Relaxed surfaces of MgO3Li4 (Pbcn)

Miller indices refer to the conventional cell with roughly a = 14.0 Å, b = 4.6 Å, c = 9.2 Å. A slab's termination, or an adsorbate's site, needn't be the most stable one. Unless it was free, the lattice is the bulk crystal's, which may come from another functional.

A (100) slab (32 Li, 8 Mg and 24 O atoms), relaxed in RPBE:
64
Lattice="4.7244 0 0 0 9.4335 0 0 0 28.4709" pbc="T T F"
Li 3.287 0.953 7.447
Li 1.438 5.67 7.447
Li 3.792 3.428 7.985
Li 0.933 8.145 7.985
O 4.499 0.022 8.357
O 2.449 2.266 8.354
O 0.225 4.739 8.357
O 2.276 6.983 8.354
Li 1.183 0.942 9.251
Li 3.541 5.659 9.251
Mg 1.36 3.521 9.435
Mg 3.365 8.238 9.435
Li 3.577 1.399 9.794
Li 1.147 6.116 9.794
O 2.333 0.011 10.681
O 0.261 2.395 10.66
O 2.392 4.728 10.681
O 4.464 7.112 10.66
Li 3.543 3.27 11.687
Li 1.182 7.987 11.687
Mg 1.245 1.2 11.904
Mg 3.48 5.917 11.904
Li 1.173 3.895 11.988
Li 3.552 8.612 11.988
O 0.183 0.014 13.108
O 2.222 2.465 13.093
O 4.542 4.731 13.108
O 2.502 7.181 13.093
Li 3.593 1.27 13.893
Li 1.131 5.987 13.893
Li 3.316 3.614 14.162
Li 1.409 8.33 14.162
Li 0.954 3.614 14.309
Li 3.771 8.33 14.309
Li 1.231 1.27 14.578
Li 3.493 5.987 14.578
O 2.545 0.014 15.363
O 4.584 2.465 15.377
O 2.18 4.731 15.363
O 0.14 7.181 15.377
Li 3.535 3.895 16.482
Li 1.19 8.612 16.482
Mg 3.607 1.2 16.567
Mg 1.117 5.917 16.567
Li 1.18 3.27 16.784
Li 3.544 7.987 16.784
O 4.695 0.011 17.79
O 2.623 2.395 17.811
O 0.029 4.728 17.79
O 2.101 7.112 17.811
Li 1.215 1.399 18.677
Li 3.509 6.116 18.677
Mg 3.722 3.521 19.036
Mg 1.003 8.238 19.036
Li 3.546 0.942 19.22
Li 1.179 5.659 19.22
O 2.137 0.022 20.114
O 0.087 2.266 20.117
O 2.587 4.739 20.114
O 4.638 6.983 20.117
Li 1.43 3.428 20.486
Li 3.295 8.145 20.486
Li 0.924 0.953 21.024
Li 3.8 5.67 21.024

A (100) slab with H added as an adsorbate (1 H, 64 Li, 16 Mg and 48 O atoms, net moment 0.9 μB), relaxed in RPBE with the first 100 atoms held:
129
Lattice="-9.4489 0 0 -4.7244 -9.4335 0 0 0 28.4709" pbc="T T F"
Li -10.887 -8.48 6.197
Li -6.162 -8.48 6.197
Li -8.011 -3.764 6.197
Li -3.287 -3.764 6.197
Li -10.381 -6.005 6.735
Li -5.657 -6.005 6.735
Li -8.516 -1.289 6.735
Li -3.792 -1.289 6.735
O -9.674 -9.411 7.107
O -4.95 -9.411 7.107
O -11.725 -7.168 7.104
O -7 -7.168 7.104
O -9.224 -4.694 7.107
O -4.499 -4.694 7.107
O -7.173 -2.451 7.104
O -2.449 -2.451 7.104
Li -12.99 -8.491 8.001
Li -8.265 -8.491 8.001
Li -10.632 -3.774 8.001
Li -5.908 -3.774 8.001
Mg -8.089 -5.912 8.185
Mg -3.365 -5.912 8.185
Mg -6.084 -1.196 8.185
Mg -1.36 -1.196 8.185
Li -10.596 -8.035 8.544
Li -5.872 -8.035 8.544
Li -8.302 -3.318 8.544
Li -3.577 -3.318 8.544
O -11.84 -9.422 9.431
O -7.116 -9.422 9.431
O -9.188 -7.038 9.41
O -4.464 -7.038 9.41
O -11.782 -4.705 9.431
O -7.057 -4.705 9.431
O -9.71 -2.321 9.41
O -4.985 -2.321 9.41
Li -10.631 -6.163 10.437
Li -5.906 -6.163 10.437
Li -8.267 -1.447 10.437
Li -3.543 -1.447 10.437
Mg -12.928 -8.234 10.654
Mg -8.204 -8.234 10.654
Li -8.276 -5.538 10.738
Li -3.552 -5.538 10.738
Mg -10.694 -3.517 10.654
Mg -5.969 -3.517 10.654
Li -5.897 -0.821 10.738
Li -1.173 -0.821 10.738
O -11.951 -6.969 11.843
O -7.227 -6.969 11.843
O -6.947 -2.252 11.843
O -2.222 -2.252 11.843
O -13.991 -9.42 11.858
O -9.266 -9.42 11.858
O -9.632 -4.703 11.858
O -4.907 -4.703 11.858
Li -10.58 -8.164 12.643
Li -5.856 -8.164 12.643
Li -8.318 -3.447 12.643
Li -3.593 -3.447 12.643
Li -10.858 -5.82 12.912
Li -6.133 -5.82 12.912
Li -8.04 -1.103 12.912
Li -3.316 -1.103 12.912
Li -8.495 -5.82 13.059
Li -3.771 -5.82 13.059
Li -5.678 -1.103 13.059
Li -0.954 -1.103 13.059
Li -12.942 -8.164 13.328
Li -8.218 -8.164 13.328
Li -10.68 -3.447 13.328
Li -5.956 -3.447 13.328
O -11.628 -9.42 14.113
O -6.904 -9.42 14.113
O -9.589 -6.969 14.127
O -4.865 -6.969 14.127
O -7.269 -4.703 14.113
O -2.545 -4.703 14.113
O -9.309 -2.252 14.127
O -4.584 -2.252 14.127
Li -10.639 -5.538 15.232
Li -5.914 -5.538 15.232
Li -8.259 -0.821 15.232
Li -3.535 -0.821 15.232
Mg -10.566 -8.234 15.317
Mg -5.842 -8.234 15.317
Mg -8.332 -3.517 15.317
Mg -3.607 -3.517 15.317
Li -8.269 -6.163 15.534
Li -3.544 -6.163 15.534
Li -5.905 -1.447 15.534
Li -1.18 -1.447 15.534
O -9.478 -9.422 16.54
O -4.754 -9.422 16.54
O -9.42 -4.705 16.54
O -4.695 -4.705 16.54
O -11.55 -7.038 16.561
O -6.826 -7.038 16.561
O -7.347 -2.321 16.561
O -2.623 -2.321 16.561
Li -12.932 -8.2 17.369
Li -10.612 -3.235 17.389
Li -8.14 -8.019 17.514
Li -5.971 -3.263 17.489
Mg -10.256 -5.987 17.773
Li -3.363 -5.972 17.826
Mg -5.878 -5.9 17.831
Mg -8.446 -1.206 17.814
Mg -3.687 -1.146 17.809
Li -10.554 -8.558 18.019
Li -5.811 -8.486 17.973
Li -8.28 -3.772 17.997
Li -3.605 -3.608 17.979
O -4.548 -7.101 18.626
O -12.026 -9.399 18.845
O -11.603 -4.77 18.78
O -9.584 -2.467 18.815
O -7.249 -9.39 18.859
O -9.254 -7.166 18.911
O -6.901 -4.653 18.925
O -4.811 -2.422 18.866
Li -6.157 -1.266 19.364
Li -1.358 -1.214 19.405
Li -8.101 -5.846 19.626
Li -12.962 -8.1 19.727
H -11.855 -5.104 19.667
Li -5.605 -3.781 19.844
Li -8.38 -8.441 19.867
Li -10.235 -3.691 19.952

A (100) slab (64 Li, 16 Mg and 48 O atoms), relaxed in RPBE with the first 100 atoms held:
128
Lattice="-9.4489 0 0 -4.7244 -9.4335 0 0 0 28.4709" pbc="T T F"
Li -10.887 -8.48 6.197
Li -6.162 -8.48 6.197
Li -8.011 -3.764 6.197
Li -3.287 -3.764 6.197
Li -10.381 -6.005 6.735
Li -5.657 -6.005 6.735
Li -8.516 -1.289 6.735
Li -3.792 -1.289 6.735
O -9.674 -9.411 7.107
O -4.95 -9.411 7.107
O -11.725 -7.168 7.104
O -7 -7.168 7.104
O -9.224 -4.694 7.107
O -4.499 -4.694 7.107
O -7.173 -2.451 7.104
O -2.449 -2.451 7.104
Li -12.99 -8.491 8.001
Li -8.265 -8.491 8.001
Li -10.632 -3.774 8.001
Li -5.908 -3.774 8.001
Mg -8.089 -5.912 8.185
Mg -3.365 -5.912 8.185
Mg -6.084 -1.196 8.185
Mg -1.36 -1.196 8.185
Li -10.596 -8.035 8.544
Li -5.872 -8.035 8.544
Li -8.302 -3.318 8.544
Li -3.577 -3.318 8.544
O -11.84 -9.422 9.431
O -7.116 -9.422 9.431
O -9.188 -7.038 9.41
O -4.464 -7.038 9.41
O -11.782 -4.705 9.431
O -7.057 -4.705 9.431
O -9.71 -2.321 9.41
O -4.985 -2.321 9.41
Li -10.631 -6.163 10.437
Li -5.906 -6.163 10.437
Li -8.267 -1.447 10.437
Li -3.543 -1.447 10.437
Mg -12.928 -8.234 10.654
Mg -8.204 -8.234 10.654
Li -8.276 -5.538 10.738
Li -3.552 -5.538 10.738
Mg -10.694 -3.517 10.654
Mg -5.969 -3.517 10.654
Li -5.897 -0.821 10.738
Li -1.173 -0.821 10.738
O -11.951 -6.969 11.843
O -7.227 -6.969 11.843
O -6.947 -2.252 11.843
O -2.222 -2.252 11.843
O -13.991 -9.42 11.858
O -9.266 -9.42 11.858
O -9.632 -4.703 11.858
O -4.907 -4.703 11.858
Li -10.58 -8.164 12.643
Li -5.856 -8.164 12.643
Li -8.318 -3.447 12.643
Li -3.593 -3.447 12.643
Li -10.858 -5.82 12.912
Li -6.133 -5.82 12.912
Li -8.04 -1.103 12.912
Li -3.316 -1.103 12.912
Li -8.495 -5.82 13.059
Li -3.771 -5.82 13.059
Li -5.678 -1.103 13.059
Li -0.954 -1.103 13.059
Li -12.942 -8.164 13.328
Li -8.218 -8.164 13.328
Li -10.68 -3.447 13.328
Li -5.956 -3.447 13.328
O -11.628 -9.42 14.113
O -6.904 -9.42 14.113
O -9.589 -6.969 14.127
O -4.865 -6.969 14.127
O -7.269 -4.703 14.113
O -2.545 -4.703 14.113
O -9.309 -2.252 14.127
O -4.584 -2.252 14.127
Li -10.639 -5.538 15.232
Li -5.914 -5.538 15.232
Li -8.259 -0.821 15.232
Li -3.535 -0.821 15.232
Mg -10.566 -8.234 15.317
Mg -5.842 -8.234 15.317
Mg -8.332 -3.517 15.317
Mg -3.607 -3.517 15.317
Li -8.269 -6.163 15.534
Li -3.544 -6.163 15.534
Li -5.905 -1.447 15.534
Li -1.18 -1.447 15.534
O -9.478 -9.422 16.54
O -4.754 -9.422 16.54
O -9.42 -4.705 16.54
O -4.695 -4.705 16.54
O -11.55 -7.038 16.561
O -6.826 -7.038 16.561
O -7.347 -2.321 16.561
O -2.623 -2.321 16.561
Li -12.962 -8.158 17.343
Li -10.674 -3.347 17.413
Li -8.186 -8.022 17.469
Li -5.936 -3.274 17.45
Mg -10.34 -5.927 17.801
Mg -5.831 -5.89 17.79
Mg -8.45 -1.206 17.812
Mg -3.692 -1.164 17.794
Li -10.595 -8.516 17.988
Li -5.847 -8.465 17.968
Li -8.284 -3.767 18.003
Li -3.52 -3.64 17.996
Li -3.32 -5.945 18.083
O -4.594 -7.13 18.661
O -11.584 -4.699 18.7
O -12.023 -9.404 18.853
O -7.273 -9.393 18.862
O -9.3 -7.165 18.908
O -6.875 -4.667 18.918
O -9.55 -2.463 18.875
O -4.795 -2.422 18.873
Li -6.168 -1.299 19.285
Li -1.344 -1.206 19.298
Li -8.031 -5.948 19.408
Li -12.983 -8.13 19.703
Li -10.497 -3.752 19.729
Li -8.472 -8.487 19.803
Li -5.536 -3.82 19.771
